Relaxed point defects in AgSbSiO5 (Pnna)

Each is one defect in a periodic cell, named by the atoms that it adds and removes. Nearby atoms may have rearranged, and its site needn't be the most stable one. Unless it was free, the lattice is the bulk crystal's, which may come from another functional.

O in place of one Si atom (Ag16O81Sb16Si15, charge -2), loosely relaxed in r2SCAN:
128
Lattice="0 10.7609 -6.2761 0 10.7609 6.2761 12.7549 0 0" pbc="T T T"
O 4.458 10.676 -5.842
O 1.858 10.842 -5.816
Si 9.528 10.804 -5.825
O 6.674 12.214 -5.086
O 12.422 9.265 -5.048
O 6.634 9.537 -4.858
O 12.406 11.96 -4.828
O 9.64 12.091 -4.842
O 9.405 9.578 -4.746
Sb 11.062 13.436 -4.7
Sb 8.049 8.144 -4.621
O 1.696 8.337 -3.614
Ag 4.821 9.539 -3.514
O 4.759 13.1 -3.526
Ag 1.441 11.632 -3.275
Sb 0.002 5.368 -3.119
Sb 6.359 5.436 -3.091
Ag 11.05 10.168 -2.964
Ag 7.587 11.241 -2.988
O 11.037 13.106 -2.785
O 7.951 8.604 -2.718
Si 3.282 16.105 -2.667
O 10.971 16.18 -2.68
O 8.268 5.298 -2.563
Si 3.182 5.509 -2.615
O 10.847 5.481 -2.558
O 8.383 16.027 -2.619
O 3.069 9.761 -2.175
O 0.283 14.702 -1.861
O 0.19 3.942 -1.782
O 3.118 6.894 -1.75
O 0.31 17.446 -1.849
O 6.102 4.057 -1.729
O 0.268 6.75 -1.719
O 6.207 6.783 -1.698
Sb 1.63 8.181 -1.706
O 3.112 12.075 -1.663
O 3.386 14.789 -1.728
O 6.207 14.754 -1.741
O 3.133 17.431 -1.706
O 6.27 17.515 -1.744
Sb 4.65 2.747 -1.588
O 3.297 4.222 -1.596
Sb 4.749 13.4 -1.629
O 0.308 9.609 -1.53
Si 12.007 13.493 -1.537
Si 7.243 18.811 -1.527
Si 7.127 8.083 -1.416
O 5.986 11.914 -1.351
O 3.429 10.731 -1.161
O 0.223 12.258 -1.149
O 6.016 9.182 -0.956
O 10.803 10.715 -0.567
O 8.183 10.784 -0.479
O 10.948 2.939 -0.326
Ag 10.983 6.45 -0.281
O 8.269 7.806 -0.293
O 10.963 13.887 -0.35
Ag 8.161 15.147 -0.271
Ag 7.987 4.784 -0.15
Ag 11.595 16.449 -0.174
O 8.181 18.586 -0.237
Sb 12.708 10.749 0.086
Ag 1.779 4.234 0.223
O 1.856 7.973 0.223
Sb 6.311 10.748 0.235
Ag 4.716 17.175 0.205
O 1.7 18.528 0.243
O 4.613 2.974 0.326
O 4.65 13.721 0.304
Si 9.523 10.815 0.435
Ag 4.174 8.288 0.534
O 1.662 10.71 0.909
O 4.559 10.615 0.973
Ag 2.821 12.496 1.106
O 12.33 9.116 1.176
O 9.479 12.187 1.339
O 6.695 12.319 1.393
Si 5.688 2.715 1.498
Si 0.773 8.056 1.453
O 9.581 9.556 1.498
Si 0.682 18.777 1.463
O 12.565 3.959 1.648
O 9.717 4.119 1.65
O 12.709 6.65 1.604
Sb 8.21 8.102 1.648
O 12.124 11.945 1.551
Si 5.66 13.548 1.569
Sb 10.944 13.497 1.577
O 6.85 6.686 1.73
O 9.636 6.719 1.701
O 6.91 9.547 1.685
O 12.383 14.824 1.747
O 9.614 14.989 1.651
O 6.688 3.974 1.752
O 6.589 14.864 1.751
O 12.472 17.507 1.768
O 6.631 17.551 1.781
O 9.467 17.6 1.901
O 2.023 5.215 2.583
Si 9.66 5.391 2.663
O 4.582 5.503 2.662
O 1.766 8.334 2.707
O 1.89 16.082 2.713
Si 9.553 16.219 2.736
O 4.464 16.325 2.661
O 4.562 13.341 2.753
Ag 4.219 9.984 2.937
Sb 0.111 5.314 3.04
Sb 6.468 5.377 3.13
Ag 1.311 11.326 3.058
Ag 10.971 10.003 3.336
Ag 8.081 11.478 3.293
O 10.832 13.228 3.501
O 8.339 8.289 3.581
Sb 1.694 8.041 4.621
O 0.314 9.494 4.726
O 5.992 12.036 4.715
Si 11.903 13.465 4.691
O 3.084 9.481 4.779
O 3.219 12.131 4.812
O 6.193 9.29 4.913
O 0.145 12.176 4.907
O 10.805 10.628 5.727
O 8.27 10.875 5.699
Si 3.153 10.805 5.765
Sb 12.714 10.72 6.231
Sb 6.349 10.777 6.166

O in place of one Si atom (Ag16O81Sb16Si15, charge -1, atomic moments summing to 0.9 μB), loosely relaxed in r2SCAN:
128
Lattice="0 10.7609 -6.2761 0 10.7609 6.2761 12.7549 0 0" pbc="T T T"
O 4.452 10.683 -5.855
Si 9.509 10.825 -5.794
O 1.862 10.883 -5.838
O 6.667 12.215 -5.065
O 12.452 9.293 -5.02
O 12.397 11.991 -4.854
O 6.62 9.535 -4.847
O 9.621 12.131 -4.843
O 9.382 9.613 -4.702
Sb 8.043 8.151 -4.602
O 1.755 8.38 -3.599
O 4.728 13.131 -3.541
Ag 4.886 9.758 -3.375
Ag 1.476 11.775 -3.401
Sb 0.018 5.389 -3.107
Sb 6.378 5.419 -3.11
Ag 11.012 10.09 -2.956
Ag 7.699 11.282 -2.952
O 11.024 13.156 -2.813
O 7.934 8.606 -2.705
Si 3.281 16.131 -2.686
O 10.979 16.184 -2.716
O 8.283 5.261 -2.579
Si 3.202 5.511 -2.614
O 10.859 5.488 -2.554
O 8.385 16.029 -2.643
O 3.141 9.752 -1.977
O 0.302 14.715 -1.905
O 0.318 17.462 -1.871
O 0.188 3.945 -1.784
O 6.134 3.998 -1.783
O 3.064 12.093 -1.789
O 6.223 6.738 -1.693
O 0.3 6.765 -1.699
O 3.151 6.889 -1.734
Sb 1.673 8.192 -1.691
O 6.208 14.734 -1.748
O 3.391 14.827 -1.735
O 3.139 17.459 -1.728
O 6.301 17.496 -1.723
Sb 4.654 2.731 -1.591
O 3.324 4.219 -1.605
Sb 4.72 13.412 -1.643
Si 12.011 13.521 -1.576
O 0.334 9.622 -1.546
Si 7.271 18.793 -1.51
Si 7.124 8.051 -1.413
O 5.878 11.842 -1.388
O 0.214 12.263 -1.206
O 5.985 9.127 -0.952
O 3.163 10.866 -1.047
O 10.756 10.712 -0.598
O 8.135 10.786 -0.48
O 10.907 2.937 -0.359
O 10.981 13.922 -0.38
Ag 11.011 6.486 -0.278
O 8.27 7.82 -0.289
Ag 8.162 15.159 -0.29
Ag 8.146 4.512 -0.246
Ag 11.732 16.435 -0.162
O 8.218 18.62 -0.224
Sb 12.665 10.769 0.012
Ag 1.793 4.214 0.207
O 1.91 8.03 0.235
Sb 6.251 10.708 0.21
Ag 4.684 17.144 0.205
O 1.702 18.54 0.245
O 4.622 2.973 0.313
O 4.587 13.645 0.285
Si 9.485 10.841 0.425
Ag 4.329 7.958 0.585
O 4.523 10.424 1.023
O 1.611 10.774 0.994
O 12.373 9.169 1.145
O 9.461 12.234 1.299
Si 0.799 8.085 1.438
O 6.632 12.286 1.354
Si 5.686 2.725 1.496
O 9.556 9.592 1.507
O 12.109 11.982 1.462
Si 5.635 13.547 1.519
Sb 10.94 13.54 1.539
Si 0.722 18.806 1.49
Sb 11.059 2.704 1.551
O 12.558 3.993 1.602
O 9.707 4.15 1.6
O 12.718 6.691 1.579
Sb 8.2 8.106 1.64
Ag 3.061 12.097 1.565
O 9.625 15.034 1.619
O 6.688 3.984 1.737
O 9.631 6.747 1.701
O 6.892 9.55 1.684
O 6.573 14.845 1.713
O 12.385 14.857 1.744
O 6.8 6.739 1.759
O 6.659 17.525 1.763
O 12.501 17.548 1.808
O 9.487 17.646 1.94
O 2.029 5.24 2.556
Si 9.661 5.407 2.641
O 4.584 5.536 2.645
O 1.759 8.384 2.708
O 4.547 13.315 2.725
O 1.903 16.094 2.723
Si 9.57 16.244 2.732
O 4.48 16.313 2.653
Sb 0.116 5.339 3.007
Ag 0.929 11.174 3.034
Sb 6.467 5.372 3.122
Ag 4.725 9.602 3.054
Ag 8.037 11.701 3.287
O 10.837 13.228 3.46
O 8.348 8.304 3.582
Ag 10.492 9.952 3.566
Sb 1.698 8.063 4.62
O 0.299 9.507 4.728
O 6.009 12.018 4.704
Si 11.886 13.48 4.668
O 3.074 9.49 4.762
O 3.233 12.133 4.778
O 6.198 9.265 4.931
O 0.115 12.178 4.895
Si 3.155 10.811 5.733
O 8.262 10.873 5.715
O 10.787 10.621 5.757
Sb 12.713 10.726 6.235
Sb 6.342 10.778 6.186

O in place of one Sb atom (Ag16O81Sb15Si16, charge +1, atomic moments summing to 1.8 μB), loosely relaxed in r2SCAN:
128
Lattice="0 10.7609 -6.2761 0 10.7609 6.2761 12.7549 0 0" pbc="T T T"
Si 9.655 10.701 -5.904
O 4.499 10.539 -5.785
O 2.05 11.08 -5.509
O 12.486 10.772 -5.185
O 9.604 9.356 -4.998
O 6.777 9.501 -4.904
O 6.517 12.228 -4.896
O 9.871 11.881 -4.789
Si 0.62 8.247 -4.555
Sb 11.121 13.392 -4.649
O 12.613 11.831 -4.366
O 12.316 9.574 -4.33
Ag 2.558 11.725 -3.644
O 1.819 8.33 -3.482
Ag 4.673 9.633 -3.471
O 4.519 13.315 -3.49
Sb 12.684 5.415 -3.087
Ag 8.099 11.854 -3.009
O 8.288 8.345 -2.917
O 10.801 16.297 -2.759
Si 3.137 5.366 -2.747
O 8.189 5.364 -2.678
Ag 10.528 9.79 -2.681
O 10.941 13.18 -2.737
O 8.26 16.024 -2.73
O 10.77 5.501 -2.614
Si 3.139 16.196 -2.535
O 6.068 6.988 -2.048
O 6.182 17.67 -1.853
O 0.206 3.969 -1.771
O 3.195 4.051 -1.788
O 5.939 4.254 -1.732
O 3.104 6.622 -1.689
Si 7.189 8.131 -1.733
O 0.1 14.808 -1.695
O 6.076 14.934 -1.671
O 0.173 17.46 -1.689
Sb 4.657 2.728 -1.586
O 0.313 6.656 -1.612
Sb 1.745 8.055 -1.566
O 3.357 12.029 -1.578
Sb 4.719 13.509 -1.564
O 3.263 14.869 -1.582
O 3.189 9.424 -1.513
O 6.298 9.472 -1.504
O 6.178 12.165 -1.525
Si 11.954 13.469 -1.507
O 2.935 17.43 -1.451
O 0.322 9.4 -1.389
O 0.292 12.291 -1.274
O 8.419 10.942 -0.553
O 8.102 7.69 -0.476
Si 3.284 10.746 -0.547
O 10.963 10.684 -0.492
O 8.26 18.634 -0.485
O 11.307 2.576 -0.256
Ag 11.04 6.618 -0.276
O 10.901 13.632 -0.281
Ag 8.056 15.076 -0.252
Ag 7.759 4.878 -0.208
Sb 0.134 10.796 -0.071
Sb 6.493 10.836 -0.092
Ag 11.253 16.929 -0.073
Sb 6.356 0.073 -0.021
Ag 1.765 4.543 0.132
Ag 4.758 6.406 0.103
Ag 4.67 17.32 0.164
O 4.538 3.062 0.324
O 1.871 7.78 0.337
O 4.575 13.666 0.343
Ag 1.8 15.078 0.313
O 1.307 18.899 0.312
O 4.589 10.695 0.403
O 2.004 10.872 0.427
Si 9.653 10.7 0.48
O 6.707 12.246 1.241
O 9.583 9.29 1.266
O 6.774 9.512 1.33
Sb 8.073 8.056 1.432
Sb 8.12 18.808 1.439
Si 5.544 2.765 1.545
O 9.391 6.543 1.469
O 12.736 9.431 1.455
O 12.532 12.064 1.489
Si 5.648 13.44 1.536
O 9.45 17.322 1.534
O 6.65 17.48 1.535
O 9.682 3.965 1.602
O 6.617 6.714 1.629
Si 0.898 8.026 1.589
O 9.774 11.883 1.622
Sb 11.029 13.457 1.627
O 12.533 3.989 1.741
O 6.575 14.768 1.732
O 9.555 14.75 1.739
O 12.346 14.943 1.671
O 6.539 4.033 1.779
O 12.572 6.814 1.764
O 12.387 17.743 1.987
Si 9.527 5.303 2.534
O 4.391 16.276 2.501
O 1.813 16.094 2.576
Si 9.501 16.116 2.648
O 1.881 5.282 2.718
O 4.417 5.606 2.754
O 1.934 8.191 2.8
O 4.693 13.108 2.79
Ag 4.894 10.486 2.976
Sb 6.3 16.211 3.021
Sb 6.335 5.45 3.129
Sb 12.725 5.378 3.135
Ag 0.065 10.753 3.087
O 8.262 8.32 3.362
O 10.968 13.196 3.537
Ag 9.079 11.429 3.799
Ag 10.66 8.341 4.406
O 12.751 9.318 4.42
O 0.432 12.075 4.494
Si 7.207 8.154 4.595
Sb 1.566 8.139 4.696
Si 12.155 13.314 4.656
O 6.272 9.465 4.817
O 3.377 12.038 4.832
O 2.878 9.544 4.902
O 6.122 12.181 4.875
O 10.552 10.582 5.277
O 8.273 11.045 5.84
Si 3.129 10.824 5.874

O in place of one Sb atom (Ag16O81Sb15Si16, charge -1, atomic moments summing to 1.9 μB), loosely relaxed in r2SCAN:
128
Lattice="0 10.7609 -6.2761 0 10.7609 6.2761 12.7549 0 0" pbc="T T T"
Si 9.542 10.772 -5.914
O 4.442 10.5 -5.743
O 12.475 10.784 -5.47
O 1.994 10.824 -5.357
O 9.724 12.052 -4.898
O 6.478 12.181 -4.895
O 6.658 9.471 -4.813
O 9.445 9.534 -4.82
Si 0.752 8.29 -4.712
O 12.329 9.532 -4.683
Si 5.616 13.534 -4.655
O 12.498 11.835 -4.585
O 1.82 8.46 -3.525
Ag 4.472 9.728 -3.475
Ag 2.189 11.746 -3.463
O 4.582 13.335 -3.428
Sb 12.74 5.484 -3.181
Sb 6.507 16.152 -3.1
Ag 7.851 11.329 -3.028
O 10.967 13.22 -2.869
O 8.181 8.369 -2.821
Ag 10.704 9.892 -2.794
O 8.27 5.33 -2.678
Si 3.171 5.431 -2.726
O 10.83 5.566 -2.685
O 10.996 16.252 -2.731
O 8.427 16.075 -2.649
Si 3.298 16.26 -2.614
O 0.181 4.043 -1.883
O 0.315 14.65 -1.887
O 3.132 6.754 -1.773
O 6.149 6.833 -1.845
O 6.251 17.591 -1.805
O 6.044 4.148 -1.698
O 3.258 4.159 -1.715
O 0.306 6.745 -1.726
Si 12.005 13.45 -1.651
O 0.466 17.28 -1.693
Sb 1.721 8.125 -1.62
Si 7.159 8.087 -1.595
O 3.12 9.555 -1.551
O 6.202 14.871 -1.621
O 3.18 17.585 -1.641
Sb 4.629 2.76 -1.506
O 0.265 9.441 -1.462
O 3.272 12.156 -1.467
Sb 4.732 13.526 -1.507
O 3.408 15.014 -1.547
O 6.176 9.363 -1.368
O 6.055 12.069 -1.439
O 0.201 12.165 -1.398
O 10.845 10.645 -0.552
O 8.269 10.893 -0.56
Si 3.186 10.82 -0.508
O 11.055 2.903 -0.402
O 8.189 7.771 -0.386
O 10.995 13.782 -0.428
O 8.227 18.673 -0.383
Ag 11.115 6.46 -0.27
Ag 7.909 4.76 -0.178
Ag 8.051 14.949 -0.176
Ag 11.316 17.057 -0.212
Sb 0.019 10.764 -0.061
Sb 6.292 0.007 0.004
Sb 6.365 10.762 0.009
Ag 1.587 2.974 0.11
Ag 4.669 6.035 0.165
Ag 1.735 15.331 0.167
Ag 4.69 17.2 0.192
O 1.873 7.865 0.273
O 1.649 18.757 0.283
O 4.683 3.249 0.392
Si 9.552 10.807 0.428
O 1.89 10.891 0.436
O 4.584 13.721 0.403
O 4.455 10.675 0.492
O 6.655 9.415 1.408
O 12.635 9.373 1.377
O 9.46 9.536 1.434
O 9.658 12.131 1.375
O 12.414 12.074 1.401
O 6.573 12.151 1.355
Sb 11.048 2.708 1.497
O 9.752 4.189 1.543
Si 0.89 8.068 1.526
Sb 8.111 8.106 1.523
Sb 11.057 13.537 1.482
Sb 8.075 18.86 1.537
O 12.621 3.921 1.632
Si 5.576 13.399 1.642
O 9.627 14.908 1.59
O 12.394 15.016 1.57
O 6.687 17.436 1.626
O 9.488 17.48 1.598
O 6.83 6.611 1.664
O 9.599 6.774 1.654
O 12.659 6.777 1.742
O 6.581 14.67 1.85
O 12.494 17.787 1.829
O 6.734 3.925 1.898
O 1.884 16.121 2.548
O 2.062 5.271 2.643
Si 9.678 5.437 2.601
Si 9.548 16.198 2.605
O 4.46 16.274 2.553
O 4.601 5.549 2.686
O 1.944 8.281 2.724
O 4.557 13.112 2.867
Sb 0.16 5.315 3.048
Ag 4.662 10.236 3.034
Sb 6.359 16.156 3.096
Ag 0.001 10.783 3.231
O 10.95 13.278 3.395
O 8.25 8.368 3.463
Ag 9.46 11.218 3.598
Ag 10.608 8.53 4.341
Sb 1.653 8.145 4.636
O 0.022 9.182 4.559
Si 12.043 13.451 4.601
Si 7.19 8.136 4.678
O 0.297 12.221 4.74
O 2.859 9.729 4.795
O 6.145 9.351 4.898
O 5.879 12.038 4.876
O 3.145 12.309 5.262
O 10.583 10.582 5.45
O 8.15 10.96 5.811
Si 3.049 10.835 5.992

Ag in place of one O atom (Ag17O79Sb16Si16, charge +1), loosely relaxed in r2SCAN:
128
Lattice="0 10.7609 -6.2761 0 10.7609 6.2761 12.7549 0 0" pbc="T T T"
O 4.475 10.69 -5.765
Si 9.566 10.76 -5.843
O 1.912 10.911 -5.787
O 6.631 12.209 -4.96
O 12.589 9.413 -4.892
O 9.649 12.068 -4.876
O 12.484 12.132 -4.883
O 6.667 9.496 -4.837
O 9.484 9.482 -4.825
Sb 8.05 8.106 -4.713
Si 0.884 8.193 -4.66
O 4.574 13.153 -3.504
O 1.858 8.414 -3.405
Ag 1.754 11.722 -3.384
Ag 4.642 9.829 -3.343
Sb 12.734 16.144 -3.039
Ag 10.912 9.905 -2.865
Ag 8.248 11.749 -2.896
O 10.918 13.1 -2.853
O 8.192 8.356 -2.809
O 8.296 5.296 -2.691
O 10.873 5.514 -2.747
Si 3.161 16.115 -2.666
Si 3.207 5.38 -2.644
O 8.235 16.034 -2.641
O 10.746 16.191 -2.605
O 0.256 3.955 -1.887
O 0.228 14.554 -1.885
O 0.319 6.651 -1.765
O 6.16 6.832 -1.834
O 6.119 17.589 -1.805
O 3.28 4.085 -1.665
O 6.101 4.104 -1.71
O 3.258 14.808 -1.678
O 6.054 14.85 -1.682
O 3.095 6.649 -1.626
Si 7.164 8.093 -1.587
Si 11.942 13.341 -1.622
Sb 4.687 13.416 -1.599
O 3.081 17.381 -1.61
Sb 1.699 8.053 -1.509
O 3.295 11.993 -1.498
O 6.116 12.073 -1.463
Sb 1.754 18.875 -1.527
O 0.302 9.414 -1.378
O 6.16 9.364 -1.366
O 0.196 12.081 -1.397
O 3.141 9.394 -1.339
Ag 9.988 16.996 -0.642
O 10.864 10.621 -0.504
O 8.311 10.882 -0.531
O 11.003 3.029 -0.383
O 8.155 7.826 -0.352
Si 3.21 10.747 -0.438
O 10.919 13.638 -0.405
Ag 0.075 16.848 -0.448
O 8.144 18.597 -0.364
Ag 8.022 14.828 -0.256
Ag 8.016 4.3 -0.231
Ag 11.432 6.05 -0.096
Sb 0.007 0.034 -0.018
Sb 6.381 0.025 -0.015
Sb 0.016 10.748 0.027
Sb 6.404 10.776 -0.012
Ag 1.632 4.621 0.186
Ag 4.741 6.408 0.187
Ag 4.702 17.227 0.226
O 4.604 2.964 0.323
O 4.548 13.701 0.327
O 1.672 7.652 0.387
O 1.967 18.731 0.418
O 4.504 10.703 0.544
Si 9.58 10.745 0.479
O 1.927 10.884 0.55
Ag 2.5 15.184 0.516
O 6.629 12.226 1.305
O 12.566 9.387 1.424
O 6.697 9.495 1.444
O 12.489 12.103 1.421
Sb 11.048 2.713 1.525
O 9.484 9.458 1.481
O 9.674 12.035 1.482
Sb 11.069 13.467 1.514
O 12.431 14.928 1.548
Si 5.601 2.689 1.557
O 9.584 4.05 1.635
O 9.447 6.648 1.638
Si 0.745 8.077 1.642
Sb 8.065 8.062 1.552
Si 5.592 13.455 1.554
O 9.627 14.841 1.584
O 9.448 17.439 1.575
O 12.348 4.222 1.679
O 6.631 6.693 1.681
O 6.648 17.474 1.666
O 12.691 17.609 1.708
O 6.581 3.963 1.815
O 6.569 14.742 1.762
O 12.427 6.899 1.984
O 1.881 5.266 2.615
Si 9.497 5.353 2.613
O 4.439 5.485 2.629
O 1.949 16.017 2.592
Si 9.568 16.143 2.58
O 4.476 16.265 2.629
O 1.827 8.295 2.826
O 4.577 13.19 2.779
Ag 4.674 9.953 2.903
Ag 1.835 11.79 2.855
Sb 0.014 16.141 3.049
Sb 6.337 5.396 3.137
Sb 6.391 16.162 3.112
Ag 10.919 9.856 3.386
Ag 8.179 11.676 3.355
O 10.963 13.245 3.429
O 8.157 8.333 3.467
Si 7.119 8.097 4.677
Sb 4.699 13.467 4.694
Si 11.99 13.467 4.652
O 0.283 9.432 4.848
O 3.129 9.513 4.772
O 3.283 12.076 4.774
O 6.089 12.065 4.796
O 6.127 9.36 4.924
O 0.208 12.177 4.872
O 10.858 10.651 5.729
O 8.285 10.854 5.713
Si 3.202 10.8 5.788

Ag in place of one O atom (Ag17O79Sb16Si16, charge +3), loosely relaxed in r2SCAN:
128
Lattice="0 10.7609 -6.2761 0 10.7609 6.2761 12.7549 0 0" pbc="T T T"
Sb 6.372 10.724 -6.241
Si 9.566 10.733 -5.832
O 1.898 10.802 -5.794
O 4.476 10.583 -5.74
O 12.556 9.385 -4.963
O 6.584 12.147 -4.893
O 9.615 12.079 -4.912
O 12.416 12.08 -4.918
O 6.688 9.439 -4.783
O 9.486 9.475 -4.779
Sb 8.08 8.041 -4.68
Si 0.797 8.127 -4.683
Si 5.588 13.422 -4.663
O 1.831 8.432 -3.47
Ag 4.681 9.666 -3.367
O 4.607 13.194 -3.402
Sb 6.361 5.393 -3.074
Sb 12.736 5.437 -3.115
Ag 0.225 11.037 -3.132
Sb 6.436 16.112 -3.133
Ag 7.986 11.639 -2.976
O 10.778 13.236 -2.911
O 8.193 8.358 -2.759
Ag 10.32 9.798 -2.676
O 10.843 15.887 -2.688
O 8.344 15.967 -2.693
Si 3.185 5.356 -2.571
Si 3.272 16.137 -2.621
O 8.254 5.358 -2.511
O 10.847 5.52 -2.524
O 0.247 3.945 -1.891
Si 11.165 14.39 -1.873
O 0.023 14.676 -1.875
O 0.266 17.371 -1.767
O 6.236 17.551 -1.815
O 0.31 6.75 -1.662
O 6.164 6.825 -1.742
O 3.253 4.03 -1.625
O 6.051 4.106 -1.611
O 3.12 6.653 -1.577
Sb 1.762 8.072 -1.577
Ag 1.454 13.138 -1.605
O 6.18 14.839 -1.643
O 3.358 14.857 -1.587
O 3.114 17.416 -1.627
Sb 1.681 18.798 -1.551
Sb 4.705 2.667 -1.507
Si 7.194 8.067 -1.511
O 0.425 9.671 -1.462
Sb 4.798 13.452 -1.515
Si 7.22 18.821 -1.538
O 3.157 9.475 -1.445
O 6.103 12.011 -1.4
O 6.167 9.307 -1.26
O 3.308 12.096 -1.334
O 10.875 10.517 -0.555
O 10.967 2.881 -0.541
O 8.29 10.821 -0.535
Si 3.226 10.734 -0.425
O 10.491 14.289 -0.44
Ag 8.032 4.298 -0.281
Ag 10.905 6.412 -0.307
O 8.256 7.832 -0.301
O 8.211 18.534 -0.304
Ag 8.022 15.033 -0.102
Ag 11.309 17.148 -0.031
Sb 6.393 10.728 0.057
Sb 12.737 10.685 0.12
Ag 1.713 3.816 0.189
Ag 4.799 6.256 0.231
Ag 4.801 17.448 0.212
O 1.725 8.023 0.333
O 4.547 2.915 0.401
Si 9.581 10.78 0.433
O 4.65 13.737 0.398
O 1.748 18.466 0.357
O 4.483 10.642 0.592
O 1.911 10.923 0.563
O 12.506 12.538 0.552
Ag 2.67 15.437 0.604
O 9.768 12.153 1.25
Sb 11.012 2.701 1.386
O 9.665 4.167 1.425
O 6.66 12.178 1.372
Sb 11.03 13.632 1.401
O 12.518 9.425 1.537
O 6.697 9.462 1.531
O 9.476 9.57 1.531
O 12.482 4.064 1.595
Si 0.774 8.113 1.615
Sb 8.122 8.088 1.611
Si 5.651 13.438 1.64
O 12.327 15.081 1.571
O 6.789 6.641 1.697
O 12.543 6.813 1.742
O 6.647 17.439 1.734
O 9.482 17.411 1.731
O 6.608 3.92 1.813
O 9.63 6.769 1.756
O 6.633 14.7 1.909
O 9.548 14.787 1.914
O 12.502 17.697 1.934
Si 9.54 5.355 2.529
O 2.02 5.146 2.636
O 4.538 5.497 2.661
Ag 2.592 11.567 2.692
O 1.912 16.084 2.674
O 4.457 16.217 2.698
O 1.839 8.234 2.807
O 4.61 13.148 2.844
Si 9.542 16.161 2.782
Sb 0.15 5.377 2.995
Ag 4.69 9.484 2.97
O 11.301 12.954 3.197
Ag 7.929 11.474 3.343
O 8.245 8.37 3.522
Ag 10.52 9.942 3.566
Si 12.064 13.381 4.556
O 0.269 9.381 4.793
O 3.118 9.407 4.811
O 3.32 12.003 4.821
O 6.109 12.05 4.884
O 0.339 12.187 4.935
O 6.165 9.283 4.975
O 10.854 10.624 5.724
O 8.271 10.774 5.746
Si 3.2 10.705 5.817
Sb 0.038 10.736 6.178

Ag in place of one O atom (Ag17O79Sb16Si16, charge -1), loosely relaxed in r2SCAN:
128
Lattice="0 10.7609 -6.2761 0 10.7609 6.2761 12.7549 0 0" pbc="T T T"
Si 9.56 10.75 -5.873
O 1.937 11.013 -5.763
O 4.491 10.754 -5.742
O 12.661 9.341 -5.175
O 6.651 12.246 -5.008
O 9.474 9.439 -4.918
O 9.593 12.045 -4.877
O 6.661 9.547 -4.827
O 12.366 12.042 -4.813
Sb 8.016 8.125 -4.724
Si 1.019 8.214 -4.741
Ag 2.142 11.608 -3.517
O 4.608 13.106 -3.51
O 1.737 8.652 -3.371
Ag 4.675 9.809 -3.348
Ag 11.637 10.205 -3.08
O 10.88 5.575 -2.861
Ag 8.128 11.744 -2.937
Sb 12.723 16.061 -2.924
O 8.164 8.375 -2.819
O 10.838 13.006 -2.811
O 8.306 5.27 -2.709
Si 3.188 5.385 -2.68
Si 3.157 16.073 -2.662
O 8.167 16.06 -2.632
O 10.659 16.154 -2.583
O 0.316 14.297 -1.964
O 0.306 6.745 -1.851
O 0.154 4.147 -1.815
O 6.18 6.823 -1.794
O 6.014 17.597 -1.841
O 6.095 4.115 -1.716
O 3.123 6.714 -1.735
O 3.239 14.728 -1.723
O 6.048 14.838 -1.71
Si 11.944 2.868 -1.555
O 3.281 4.131 -1.635
Si 7.168 8.107 -1.579
Si 11.935 13.215 -1.628
Sb 4.696 13.417 -1.599
O 3.111 17.305 -1.619
Sb 1.699 8.073 -1.526
O 3.295 11.988 -1.506
O 6.119 12.06 -1.45
O 6.147 9.368 -1.351
O 0.119 11.906 -1.408
O 0.256 9.338 -1.258
O 3.151 9.4 -1.326
Ag 9.884 17.004 -0.672
O 8.299 10.885 -0.461
O 10.853 10.579 -0.355
Si 3.195 10.756 -0.43
O 10.976 13.599 -0.379
Ag 12.685 16.941 -0.433
O 8.033 18.561 -0.363
O 10.899 3.109 -0.336
Ag 8.091 4.322 -0.275
O 8.157 7.881 -0.336
Ag 7.98 14.857 -0.276
Ag 11.964 5.829 -0.006
Sb 6.392 10.772 0.023
Sb 12.75 10.692 0.111
Ag 1.734 14.724 0.132
Ag 4.66 6.577 0.199
O 4.576 2.984 0.326
O 1.743 7.581 0.344
O 4.55 13.695 0.314
Ag 2.299 4.622 0.432
Ag 4.295 17.184 0.382
O 1.917 10.911 0.541
O 2.227 18.729 0.514
O 4.487 10.714 0.551
Si 9.553 10.743 0.568
O 6.609 12.238 1.323
Si 5.605 2.702 1.541
O 12.687 9.341 1.506
O 6.634 9.474 1.464
O 12.485 12.082 1.479
Si 5.575 13.479 1.548
Sb 11.071 13.453 1.543
O 9.64 14.837 1.548
O 9.373 17.421 1.52
Sb 10.976 2.705 1.575
Sb 8.028 8.058 1.577
O 9.423 9.475 1.587
O 9.65 12.053 1.552
O 12.483 14.875 1.572
O 9.485 4.011 1.684
O 9.381 6.635 1.655
O 6.568 6.709 1.654
Si 0.936 8.047 1.678
O 6.568 14.76 1.75
O 6.596 17.525 1.711
O 0.013 17.653 1.664
O 6.569 3.982 1.795
O 12.258 4.196 1.752
O 12.612 6.901 2.098
Si 9.555 16.149 2.531
O 1.89 5.176 2.6
Si 9.44 5.344 2.625
O 4.411 5.414 2.581
O 1.939 16.012 2.58
O 4.475 16.243 2.616
O 2.131 8.383 2.714
Ag 4.41 9.672 2.785
O 4.57 13.245 2.78
Ag 1.624 11.43 3.048
Sb 0.028 16.199 3.007
Sb 6.289 5.41 3.118
Sb 6.389 16.178 3.112
Ag 11.095 9.763 3.366
Ag 8.114 11.74 3.373
O 8.089 8.294 3.489
O 10.98 13.299 3.469
O 0.432 9.918 4.575
Sb 1.725 8.13 4.721
Si 7.023 8.082 4.679
Sb 4.696 13.475 4.688
O 3.18 9.51 4.828
O 3.306 12.085 4.775
O 6.115 12.112 4.792
O 6.083 9.383 4.917
O 0.27 12.488 5.067
O 10.857 10.725 5.704
O 8.277 10.851 5.679
Si 3.221 10.814 5.798
Sb 6.38 10.804 6.235
Sb 0.028 10.905 6.181
